Relaxed surfaces of Ac3FeAl2O9 (C2/m)

Miller indices refer to the conventional cell with roughly a = 11.0 Å, b = 7.8 Å, c = 8.7 Å, beta = 108.4°. A slab's termination, or an adsorbate's site, needn't be the most stable one. Unless it was free, the lattice is the bulk crystal's, which may come from another functional.

A (20-1) slab (12 Ac, 8 Al, 4 Fe and 36 O atoms), relaxed in r2SCAN+U:
60
Lattice="7.8078 0 0 -3.9039 8.7223 0 0 0 26.3191" pbc="T T F"
O 1.258 2.942 7.968
Ac 1.84 5.267 8.128
O 3.782 0.922 8.178
Fe 4.1 2.576 8.841
O 0.164 6.813 8.839
O 6.022 2.492 8.882
O 3.685 7.122 8.87
Al -0.059 2.757 9.061
Ac -1.891 8.405 9.338
O 3.667 4.366 9.481
Ac 1.87 8.66 9.653
O 0.078 4.294 9.943
O 0.269 1.512 10.316
O -2.004 6.098 10.527
Al -0.068 6.074 10.541
Al 3.903 6.136 10.488
O 3.85 1.957 10.66
O 1.958 6.057 10.653
O -0.077 7.87 11.229
Ac 2.001 3.513 11.513
Ac 5.809 3.585 11.483
O 3.922 7.787 11.515
O 5.939 0.87 12.124
Al 0.032 0.833 12.161
O 3.963 5.137 12.229
Fe 3.891 0.837 12.267
O -0.106 5.398 12.33
O 1.899 0.865 12.393
O -0.05 2.614 12.931
Ac -1.996 7.002 13.15
Ac 1.994 6.95 13.17
O 3.952 2.616 13.389
O 2.003 4.366 13.928
O 0.105 8.555 13.991
O 7.747 0.093 14.091
Fe 0.011 4.393 14.053
Al 3.871 4.397 14.16
O 5.772 4.36 14.196
Ac 5.902 1.645 14.837
Ac 1.902 1.718 14.808
O 3.884 6.165 14.805
O 0.075 6.082 15.091
O 0.053 3.273 15.66
O -1.959 7.895 15.667
Al 3.904 7.816 15.832
Al 0.067 7.878 15.779
O 2.003 7.854 15.794
O 3.634 3.718 16.005
O 3.824 0.936 16.377
Ac -1.871 5.292 16.668
O 0.235 0.864 16.839
Ac 1.89 5.547 16.982
Al 3.962 2.473 17.26
O 5.688 2.738 17.438
Fe -0.197 2.654 17.479
O 4.122 6.83 17.45
O -0.165 7.139 17.481
O 0.12 4.308 18.142
Ac -1.841 8.686 18.192
O 2.645 2.288 18.353

A (20-1) slab (12 Ac, 8 Al, 4 Fe and 36 O atoms), relaxed in r2SCAN+U with the first 30 atoms held:
60
Lattice="7.8078 0 0 -3.9039 8.7223 0 0 0 27.0726" pbc="T T F"
O 3.904 3.499 11.247
O 0 3.517 11.323
O -1.89 7.829 11.321
Al 0 7.831 11.308
O 1.89 7.829 11.321
Fe 3.904 7.841 11.336
O 3.904 0.813 12.169
O 0 0.931 12.214
Ac -1.945 5.233 12.192
Ac 1.945 5.233 12.192
Fe 3.904 2.625 13.048
Al 0 2.636 13.075
O 1.89 2.637 13.062
O 5.917 2.637 13.062
O 0 6.949 13.061
O 3.904 6.967 13.137
O 0 4.365 13.936
Ac -1.956 8.71 13.941
Ac 1.956 8.71 13.941
O 3.904 4.417 13.974
O 0 1.744 14.81
O 3.904 1.744 14.81
O -1.952 6.105 14.81
Al 0 6.097 14.781
O 1.952 6.105 14.81
Al 3.904 6.113 14.84
O 0 7.793 15.647
Ac 1.948 3.5 15.68
Ac 5.86 3.5 15.68
O 3.904 7.845 15.685
O 0 5.662 7.985
O 0 2.632 8.946
Ac -1.84 6.975 8.885
Ac 1.84 6.975 8.885
Al 0 4.353 9.269
O 2.205 4.418 9.329
O 5.603 4.418 9.329
O 0 8.564 9.466
O 3.904 8.626 9.6
Al 3.904 4.481 9.812
O 3.904 6.149 10.359
Ac 1.789 1.781 10.493
Ac 6.019 1.781 10.493
O 0 6.041 10.461
O 1.974 0.797 16.448
O 5.834 0.797 16.448
Fe 3.904 0.988 16.548
O 0 5.257 16.46
O 3.904 5.258 16.456
Al 0 0.868 16.65
O 0 2.601 17.177
O 3.904 2.761 17.366
Ac -2.162 7.017 17.591
Ac 2.162 7.017 17.591
Fe 0 4.18 18.095
Al 3.904 4.412 18.144
O 3.904 8.561 18.11
O -1.889 4.466 18.212
O 1.889 4.466 18.212
O 3.904 5.989 18.93

A (001) slab (12 Ac, 8 Al, 4 Fe and 36 O atoms), relaxed in r2SCAN+U with the first 24 atoms held:
60
Lattice="6.7607 0 0 2.2522 6.3745 0 0 0 32.4001" pbc="T T F"
O 0.051 0.036 13.385
O 2.251 1.592 13.412
O 4.494 3.178 13.391
O 6.715 4.749 13.375
O 4.465 0.843 14.775
Al 3.364 2.379 14.781
Ac 6.759 2.385 14.784
O 2.282 3.929 14.775
Ac 4.5 5.579 14.784
Fe 7.894 5.583 14.782
O 4.47 3.162 16.126
O 0.029 0.021 16.225
O 2.25 1.591 16.176
O 6.756 4.778 16.176
Al 1.136 0.803 17.57
Ac 4.501 0.797 17.567
O 6.795 2.34 17.576
Ac 2.251 3.978 17.567
Fe 5.618 3.974 17.569
O 4.47 5.628 17.576
O 2.249 1.59 18.939
O 0.006 0.004 18.96
O 4.449 3.146 18.966
O 6.798 4.808 18.976
O 0.271 0.192 8.168
O 4.762 3.368 8.283
O 4.349 0.802 9.225
Ac 6.75 2.393 9.237
O 2.205 3.833 9.225
Ac 4.505 5.568 9.237
Fe 8.047 5.692 9.261
Al 3.569 2.524 9.382
O 2.243 1.586 10.598
O 6.695 4.735 10.563
O 4.452 3.149 10.826
O 8.995 6.362 10.791
Al 1.153 0.816 12.029
Ac 4.484 0.782 12.034
O 6.776 2.396 12.016
Ac 2.231 3.968 12.034
Al 5.607 3.966 12.035
O 4.517 5.591 12.016
O 4.517 0.801 20.335
Al 3.351 2.37 20.317
Ac 6.734 2.374 20.316
O 2.26 3.992 20.335
Ac 4.481 5.558 20.316
Al 7.91 5.594 20.322
O 2.188 1.548 21.513
O 6.742 4.768 21.566
O 4.437 3.138 21.779
O 8.996 6.362 21.767
Al 1.308 0.925 22.963
Ac 4.494 0.795 23.114
O 6.707 2.242 23.123
Ac 2.246 3.972 23.114
Fe 5.792 4.096 23.093
O 4.348 5.577 23.123
O 2.502 1.769 24.059
O 7.029 4.971 24.188

A (021) slab (18 Ac, 12 Al, 6 Fe and 54 O atoms), relaxed in r2SCAN+U:
90
Lattice="9.5561 0 0 -3.1834 10.5703 0 0 0 27.5469" pbc="T T F"
O -0.301 9.872 7.746
Al 1.041 10.239 8.742
O 2.406 9.074 9.037
Ac -2.218 9.548 9.016
O -1.253 6.672 9.089
O 4.789 1.278 9.159
O 0.274 1.511 9.186
O 3.937 3.969 9.313
Ac -0.796 4.067 9.287
Fe 5.491 3.04 9.686
O 5.374 7.558 9.83
Al 3.971 8.671 9.839
Ac 2.418 2.263 10.237
O 7.302 2.265 10.243
O 6.442 4.741 10.167
O 1.389 4.828 10.252
O 0.052 10.05 10.319
O 4.804 10.147 10.278
Ac 0.704 7.372 10.355
Fe 7.076 6.532 10.561
Al 8.814 1.219 10.753
Ac 4.003 5.457 11.272
O 3.208 8.061 11.331
O 0.824 0.231 11.445
O -1.647 8.253 11.362
Ac 5.619 0.346 11.5
O 0.023 2.892 11.484
O -0.837 5.474 11.523
O 4.838 2.824 11.55
Al 0.774 4.545 12.038
Al -0.804 9.887 12.018
O 8.002 0.989 12.531
O 6.246 6.278 12.544
O 3.177 0.967 12.63
O 2.416 3.591 12.591
Ac 7.167 3.641 12.61
O 1.551 6.178 12.573
O 0.715 8.886 12.598
Ac 5.64 8.906 12.61
Fe 2.368 7.885 13.194
Al 4.002 2.653 13.251
Ac 0.828 1.705 13.761
O 5.546 1.683 13.76
O -0.003 4.323 13.773
O 4.776 4.325 13.772
Ac -0.835 6.944 13.785
O 4.003 6.965 13.787
O -1.594 9.608 13.773
O 3.185 9.61 13.771
Al 5.548 5.996 14.296
Fe 7.182 0.764 14.351
Ac 2.383 5.008 14.937
O 6.371 7.683 14.918
Ac 0.726 10.314 14.936
O 5.653 10.335 14.946
O 3.303 2.374 15.003
O 7.996 2.471 14.976
O 7.135 5.059 14.955
O 1.547 7.665 15.015
Al -0.78 4.104 15.509
Al -2.385 9.333 15.528
O 0.83 3.174 16.025
O 4.712 5.823 15.996
Ac 3.931 8.304 16.046
O -0.027 5.758 16.06
O -0.831 8.417 16.104
O 1.643 0.397 16.182
O 6.343 0.583 16.214
Ac 5.547 3.191 16.275
Al 0.736 7.431 16.794
Fe 2.473 2.118 16.985
Ac 8.845 1.277 17.191
O 6.313 9.174 17.227
O 8.161 3.824 17.295
O 2.248 6.385 17.301
Ac 7.132 6.386 17.31
O 1.559 9.072 17.272
O 3.106 3.909 17.381
O 4.179 1.094 17.714
Al 2.396 10.548 17.708
Fe 4.059 5.609 17.86
O 5.613 4.68 18.234
Ac 0.79 4.584 18.259
O -0.28 7.133 18.36
O 4.762 7.372 18.386
O 1.248 1.971 18.458
Ac -0.972 9.673 18.529
O 3.96 10.146 18.511
Al 5.325 8.981 18.804
O 6.668 9.344 19.801

A (11-1) slab (12 Ac, 8 Al, 4 Fe and 36 O atoms), relaxed in r2SCAN+U with the first 24 atoms held:
60
Lattice="6.7607 0 0 -0.0044 9.5561 0 0 0 26.8828" pbc="T T F"
Al 5.62 0.78 12.046
Fe 1.114 3.992 12.034
Ac 4.508 3.993 12.038
O 4.503 8.757 12.05
Ac 2.255 0.785 12.05
O 6.727 2.337 12.051
O 2.294 5.628 12.052
Al 3.402 7.176 12.063
Ac 6.753 7.172 12.052
O 4.538 1.55 13.392
O 2.252 3.188 13.427
O 4.514 6.399 13.42
O 2.25 7.966 13.427
O 6.746 9.532 13.434
O 6.727 4.825 13.462
O 2.211 0.747 14.802
Fe 3.39 2.384 14.821
Ac 6.757 2.382 14.816
O 4.538 4.039 14.803
Ac 2.249 5.59 14.804
Al 5.645 5.595 14.808
O -0.003 7.174 14.805
Al 1.098 8.755 14.791
Ac 4.507 8.76 14.802
O 6.482 0.201 8.184
O 2.052 3.34 8.268
O 4.279 6.514 8.268
O 2.408 0.785 9.219
Ac 0.035 2.385 9.214
Ac 2.275 5.555 9.198
O 0.049 7.048 9.229
Ac 4.507 8.738 9.239
O 4.571 3.922 9.264
Fe 0.965 8.862 9.273
Al 3.246 2.51 9.371
Al 5.444 5.687 9.382
O 6.749 4.756 10.446
O 4.548 1.574 10.532
O 2.33 7.932 10.591
O 2.355 3.111 10.808
O 4.575 6.333 10.836
O 0.019 9.528 10.815
O 4.615 1.516 16.048
O 0.071 4.743 16.019
O 2.265 7.938 16.043
O 4.583 6.34 16.262
O 0.034 9.544 16.31
O 2.247 3.158 16.413
Al 5.499 0.917 17.489
Al 0.94 4.094 17.469
Ac 2.284 0.794 17.638
O 0.063 2.327 17.594
O 2.306 5.459 17.622
Ac 0.006 7.147 17.614
Fe 3.218 7.276 17.582
O 4.664 8.749 17.641
Ac 4.528 3.964 17.661
O 4.302 1.749 18.586
O 6.536 4.921 18.585
O 1.971 8.167 18.675

A (100) slab (12 Ac, 8 Al, 4 Fe and 36 O atoms), relaxed in r2SCAN+U with the first 24 atoms held:
60
Lattice="7.8078 0 0 0 8.7249 0 0 0 26.3426" pbc="T T F"
Ac 1.959 0.865 11.41
Ac 5.849 0.865 11.41
O 0 5.228 11.41
O 3.904 5.228 11.41
Fe 0 3.465 12.291
O 2.014 3.464 12.272
Al 3.904 3.473 12.263
O 5.794 3.464 12.272
O 3.904 7.849 12.284
O 0 7.868 12.346
O 3.904 1.716 13.135
O 0 1.685 13.207
Ac 1.956 6.111 13.16
Ac 5.852 6.111 13.16
Al 3.904 0.002 13.999
O 3.904 4.32 13.974
O 1.952 8.716 14.028
O 5.856 8.716 14.028
O 0 4.387 14.082
Al 0 8.705 14.057
O 3.904 7.022 14.849
Ac 1.948 2.596 14.896
Ac 5.86 2.596 14.896
O 0 6.991 14.921
O 2.835 1.406 7.812
Ac 2.143 7.84 8.055
O 0.168 3.38 8.177
O 5.788 1.864 8.844
O 3.778 5.991 8.826
O 0.189 6.134 8.767
Al 7.551 1.885 8.913
Al 4.084 1.526 8.964
O 0.351 0.245 9.285
Ac 5.98 4.691 9.363
Ac 1.9 4.387 9.605
O 3.886 8.67 9.759
O 3.752 2.602 10.395
Al 3.938 6.93 10.549
Fe 0.004 7.023 10.454
O 0.046 2.442 10.603
O 5.834 6.976 10.578
O 2.016 7.051 10.556
O 3.919 0.924 15.672
O 5.925 5.152 15.729
O 1.917 5.27 15.731
O 7.725 0.85 15.806
Fe 3.877 5.173 15.831
Al 0.034 5.288 15.782
O 7.802 3.533 16.598
Ac 5.783 7.856 16.673
O 4.118 3.352 16.805
Ac 2.05 7.583 16.851
Al 0.073 1.894 17.267
Fe 3.682 1.602 17.51
O 4.157 6.053 17.53
O 7.62 6.211 17.485
O 1.751 1.524 17.579
O 6.326 1.85 18.024
Ac 5.941 4.426 18.14
O 3.964 8.682 18.181

A (010) slab (36 Ac, 24 Al, 12 Fe and 108 O atoms), relaxed in r2SCAN+U:
180
Lattice="11.0393 0 0 5.5114 16.551 0 0 0 27.6349" pbc="T T F"
O 6.825 9.956 7.8
O 7.014 14.871 7.799
O 9.709 12.43 7.923
O 15.104 12.393 7.92
O 12.422 9.915 7.951
O 12.421 14.913 7.952
Ac 6.894 12.413 8.149
Ac 4.088 9.714 8.168
Ac 9.739 9.746 8.193
Ac 12.409 12.412 8.159
Ac 9.677 15.112 8.167
Ac 15.061 15.082 8.192
O 2.905 0.087 9.732
O 5.365 8.189 9.718
O 8.399 8.281 9.717
Fe 6.873 9.481 9.709
Fe 6.906 15.345 9.709
O 16.421 16.544 9.701
O 5.431 -0.002 9.802
O 2.838 8.279 9.808
O 10.99 8.367 9.813
Al 12.451 9.551 9.825
Al 12.365 15.277 9.826
O 13.829 16.459 9.822
O 5.43 11.045 9.897
O 13.811 11.025 9.934
O 8.344 11.077 9.87
O 11.026 11.089 9.926
O 13.799 13.736 9.932
O 5.443 13.752 9.855
O 8.355 13.779 9.91
O 11.013 13.803 9.927
Fe 9.661 1.556 9.97
O 8.196 2.804 10.031
O 11.119 2.82 10.041
O 8.199 5.455 10.044
O 11.121 5.472 10.029
Fe 9.657 6.721 9.971
Al 9.674 12.43 9.972
Al 15.151 12.396 9.969
Al 4.146 1.511 10.063
O 2.77 2.791 10.088
O 5.513 2.763 10.07
Al 1.442 4.141 10.128
Al 6.834 4.134 10.128
O 2.764 5.513 10.072
O 5.507 5.485 10.086
Al 4.133 6.764 10.062
O 12.419 9.597 11.731
O 12.394 15.228 11.731
Ac 1.378 1.4 11.799
Ac 6.909 1.375 11.759
Ac 4.139 4.138 11.849
Ac 9.658 4.138 11.83
Ac 6.9 6.876 11.798
Ac 12.408 6.901 11.759
O 6.897 9.577 11.834
O 6.878 15.25 11.833
O 4.128 1.316 11.867
O 9.686 1.366 11.917
O 9.637 6.908 11.919
O 4.157 6.961 11.865
Ac 4.158 9.645 11.921
Ac 9.637 9.63 11.903
O 4.167 12.417 11.854
Ac 6.894 12.413 11.891
O 9.632 12.411 11.857
Ac 12.413 12.414 11.907
Ac 9.627 15.182 11.922
Ac 15.188 15.196 11.902
O 6.899 4.128 11.981
O 12.411 4.147 11.981
O 13.838 11.066 13.742
O 10.988 13.762 13.75
O 13.856 13.775 13.748
O -0.001 0 13.821
O 5.519 0 13.821
O 8.332 0.054 13.786
O 10.982 8.221 13.794
O 2.756 8.276 13.814
O 5.568 8.329 13.849
O 8.275 8.276 13.814
Fe 12.4 9.65 13.769
Al 6.915 9.655 13.785
O 5.547 11.041 13.762
O 8.259 11.02 13.761
O 10.97 11.051 13.754
Al 4.171 12.411 13.782
Al 9.617 12.416 13.783
O 5.527 13.807 13.766
O 8.239 13.785 13.756
Al 6.871 15.171 13.784
Fe 12.425 15.177 13.77
O 8.218 16.497 13.841
Fe 4.125 1.374 13.866
Al 9.679 1.38 13.85
O 11.023 2.745 13.874
O 2.695 2.776 13.881
O 5.563 2.791 13.893
O 8.311 2.766 13.873
Al 6.935 4.136 13.853
Al 12.381 4.14 13.852
O 2.712 5.486 13.885
O 5.58 5.499 13.887
O 8.291 5.531 13.869
O 11.003 5.509 13.879
Fe 4.15 6.902 13.865
Al 9.634 6.895 13.851
Ac 1.362 1.355 15.732
Ac 6.922 1.37 15.713
Ac 4.137 4.138 15.728
Ac 9.658 4.137 15.744
Ac 6.912 6.921 15.732
Ac 12.391 6.907 15.713
O 6.922 9.642 15.718
O 4.135 12.404 15.654
O 9.647 12.423 15.654
O 6.873 15.184 15.716
O 9.66 1.302 15.801
O 6.931 4.141 15.781
O 12.396 4.135 15.778
O 9.641 6.974 15.802
O 12.403 9.592 15.768
Ac 9.653 9.675 15.836
Ac 6.894 12.413 15.805
Ac 12.414 12.413 15.786
O 12.432 15.237 15.77
Ac 15.175 15.151 15.837
O 4.144 1.322 15.904
O 4.118 6.953 15.904
Ac 4.145 9.65 15.876
Ac 9.644 15.177 15.876
O 11.046 11.066 17.547
Al 9.718 12.417 17.507
Al 15.109 12.41 17.507
O 13.783 13.761 17.549
Al 12.421 9.786 17.572
O 13.788 11.038 17.565
O 5.432 11.079 17.604
O 8.355 11.095 17.594
O 5.435 13.731 17.591
O 8.357 13.747 17.606
O 11.04 13.789 17.563
Al 12.408 15.04 17.573
O 5.536 2.749 17.701
O 2.751 2.813 17.709
O 8.194 2.769 17.738
Al 6.875 4.121 17.666
Al 1.399 4.155 17.662
O 2.738 5.527 17.708
O 5.524 5.461 17.703
O 11.119 5.504 17.725
Fe 6.897 9.831 17.665
Fe 6.893 14.996 17.664
O 5.602 0.003 17.826
O 2.715 0.091 17.822
Al 4.175 1.275 17.81
O 11.107 2.801 17.765
O 8.207 5.477 17.779
Al 4.09 7.002 17.809
O 5.553 8.184 17.813
O 13.707 8.274 17.833
O 0.124 0.006 17.917
Fe 9.637 1.206 17.925
Fe 9.67 7.069 17.925
O 8.145 8.268 17.934
O 11.18 8.362 17.903
O 13.64 16.465 17.917
Ac 1.463 1.471 19.442
Ac 6.785 6.806 19.443
Ac 6.852 1.439 19.467
Ac 4.133 4.137 19.476
Ac 9.657 4.138 19.486
Ac 12.441 6.837 19.468
O 4.147 1.639 19.684
O 6.829 4.117 19.715
O 1.434 4.155 19.712
O 4.146 6.637 19.683
O 9.589 1.68 19.835
O 9.778 6.595 19.836
